Relaxed structures: Sb(0001) on SnO(001) (litharge structure)

The metal film is strained to fit the substrate, and the learned potential PET-MAD placed it. DFT then relaxed the substrate's upper half and the film's two nearest planes, with the rest of the film rigid.

The strained film alone (42 Sb atoms), relaxed in r2SCAN+rVV10:
42
Lattice="-7.5857 0 0 -3.7928 -15.1714 0 0 0 30.9808" pbc="T T F"
Sb -7.566 -14.845 15.747
Sb -3.811 -12.735 15.71
Sb -7.583 -10.491 15.73
Sb -3.788 -8.406 15.733
Sb -7.606 -6.167 15.708
Sb -3.771 -4.048 15.748
Sb -7.617 -1.866 15.703
Sb -8.873 -12.675 17.217
Sb -5.066 -10.562 17.235
Sb -8.858 -8.336 17.238
Sb -5.081 -6.219 17.215
Sb -5.086 -1.861 17.203
Sb -5.056 -14.881 17.254
Sb -1.262 -4.02 17.255
Sb -10.126 -14.867 19.549
Sb -6.334 -12.7 19.549
Sb -10.126 -10.533 19.549
Sb -6.334 -8.365 19.549
Sb -2.541 -6.198 19.549
Sb -6.334 -4.031 19.549
Sb -2.541 -1.863 19.549
Sb -7.598 -14.867 21.059
Sb -3.805 -12.7 21.059
Sb -7.598 -10.533 21.059
Sb -3.805 -8.365 21.059
Sb -7.598 -6.198 21.059
Sb -3.805 -4.031 21.059
Sb -7.598 -1.863 21.059
Sb -5.069 -14.867 23.33
Sb -8.862 -12.7 23.33
Sb -5.069 -10.533 23.33
Sb -8.862 -8.365 23.33
Sb -5.069 -6.198 23.33
Sb -1.276 -4.031 23.33
Sb -5.069 -1.863 23.33
Sb -10.126 -14.867 24.84
Sb -6.334 -12.7 24.84
Sb -10.126 -10.533 24.84
Sb -6.334 -8.365 24.84
Sb -2.541 -6.198 24.84
Sb -6.334 -4.031 24.84
Sb -2.541 -1.863 24.84

The substrate's slab alone (32 O and 32 Sn atoms), relaxed in r2SCAN+rVV10:
64
Lattice="-7.5857 0 0 -3.7928 -15.1714 0 0 0 30.9808" pbc="T T F"
Sn -7.586 -13.275 5.5
Sn -3.793 -13.275 5.5
Sn -7.586 -9.482 5.5
Sn -3.793 -9.482 5.5
Sn -7.586 -5.69 5.5
Sn -3.793 -5.69 5.5
Sn -7.586 -1.897 5.5
Sn -3.793 -1.897 5.5
O -9.482 -13.275 6.658
O -5.689 -13.275 6.658
O -7.586 -11.379 6.658
O -3.793 -11.379 6.658
O -9.482 -9.482 6.658
O -5.689 -9.482 6.658
O -7.586 -7.586 6.658
O -3.793 -7.586 6.658
O -5.689 -5.69 6.658
O -1.896 -5.69 6.658
O -7.586 -3.793 6.658
O -3.793 -3.793 6.658
O -5.689 -1.897 6.658
O -1.896 -1.897 6.658
O -3.793 0 6.658
O 0 0 6.658
Sn -9.482 -11.379 7.811
Sn -5.689 -11.379 7.811
Sn -5.689 -7.586 7.811
Sn -1.896 -7.586 7.811
Sn -5.689 -3.793 7.811
Sn -1.896 -3.793 7.811
Sn -5.689 0 7.811
Sn -1.896 0 7.811
Sn -7.586 -13.275 10.278
Sn -3.793 -13.275 10.278
Sn -7.586 -9.482 10.278
Sn -3.793 -9.482 10.278
Sn -7.586 -5.689 10.278
Sn -3.793 -5.689 10.278
Sn -7.586 -1.896 10.278
Sn -3.793 -1.896 10.278
O -9.482 -13.275 11.431
O -5.689 -13.275 11.431
O -7.586 -11.379 11.431
O -3.793 -11.379 11.431
O -9.482 -9.483 11.431
O -5.689 -9.483 11.431
O -7.586 -7.586 11.431
O -3.793 -7.586 11.431
O -5.689 -5.69 11.431
O -1.897 -5.69 11.431
O -7.586 -3.793 11.431
O -3.793 -3.793 11.431
O -5.689 -1.897 11.431
O -1.897 -1.897 11.431
O -3.793 -0.001 11.431
O 0 -0.001 11.431
Sn -9.482 -11.379 12.588
Sn -5.69 -11.379 12.588
Sn -5.69 -7.586 12.588
Sn -1.897 -7.586 12.588
Sn -5.69 -3.793 12.588
Sn -1.897 -3.793 12.588
Sn -5.69 -0.001 12.588
Sn -1.897 -0.001 12.588

The strained film alone (42 Sb atoms), relaxed in r2SCAN+rVV10:
42
Lattice="-7.5857 0 0 -3.7928 -15.1714 0 0 0 30.9808" pbc="T T F"
Sb -8.735 -14.876 14.752
Sb -4.942 -12.709 14.752
Sb -8.735 -10.541 14.752
Sb -4.942 -8.374 14.752
Sb -8.735 -6.207 14.752
Sb -4.942 -4.039 14.752
Sb -1.149 -1.872 14.752
Sb -6.213 -14.875 16.256
Sb -10.006 -12.707 16.256
Sb -6.213 -10.54 16.256
Sb -2.42 -8.373 16.256
Sb -6.213 -6.205 16.256
Sb -2.42 -4.038 16.256
Sb -6.213 -1.871 16.256
Sb -11.285 -14.881 18.538
Sb -7.492 -12.713 18.538
Sb -3.699 -10.546 18.538
Sb -7.492 -8.379 18.538
Sb -3.699 -6.211 18.538
Sb -7.492 -4.044 18.538
Sb -3.699 -1.877 18.538
Sb -8.756 -14.881 20.048
Sb -4.963 -12.713 20.048
Sb -8.756 -10.546 20.048
Sb -4.963 -8.379 20.048
Sb -8.756 -6.211 20.048
Sb -4.963 -4.044 20.048
Sb -1.17 -1.877 20.048
Sb -6.228 -14.881 22.319
Sb -10.02 -12.713 22.319
Sb -6.228 -10.546 22.319
Sb -2.435 -8.379 22.319
Sb -6.228 -6.211 22.319
Sb -2.435 -4.044 22.319
Sb -6.228 -1.877 22.319
Sb -11.285 -14.881 23.829
Sb -7.492 -12.713 23.829
Sb -3.699 -10.546 23.829
Sb -7.492 -8.379 23.829
Sb -3.699 -6.211 23.829
Sb -7.492 -4.044 23.829
Sb -3.699 -1.877 23.829
